Relaxed surfaces of Bi2S2Se (Pnma)

Miller indices refer to the conventional cell with roughly a = 11.4 Å, b = 4.0 Å, c = 11.2 Å. A slab's termination, or an adsorbate's site, needn't be the most stable one. Unless it was free, the lattice is the bulk crystal's, which may come from another functional.

A (100) slab (8 Bi, 8 S and 4 Se atoms), relaxed in r2SCAN+rVV10:
20
Lattice="4.0275 0 0 0 11.1836 0 0 0 25.3667" pbc="T T F"
Se 3.021 9.079 7.109
Bi 1.007 10.789 8.027
S 1.007 6.138 8.261
S 3.021 1.527 9.273
Bi 3.021 7.379 9.432
Bi 1.007 3.669 10.02
S 1.007 9.749 10.343
S 3.021 5.012 11.183
Bi 3.021 0.352 11.6
Se 1.007 2.226 12.396
Se 3.021 7.818 12.971
Bi 1.007 5.944 13.767
S 1.007 10.603 14.184
S 3.021 4.157 15.024
Bi 3.021 9.261 15.346
Bi 1.007 1.787 15.934
S 1.007 7.119 16.094
S 3.021 0.546 17.105
Bi 3.021 5.198 17.34
Se 1.007 3.488 18.258
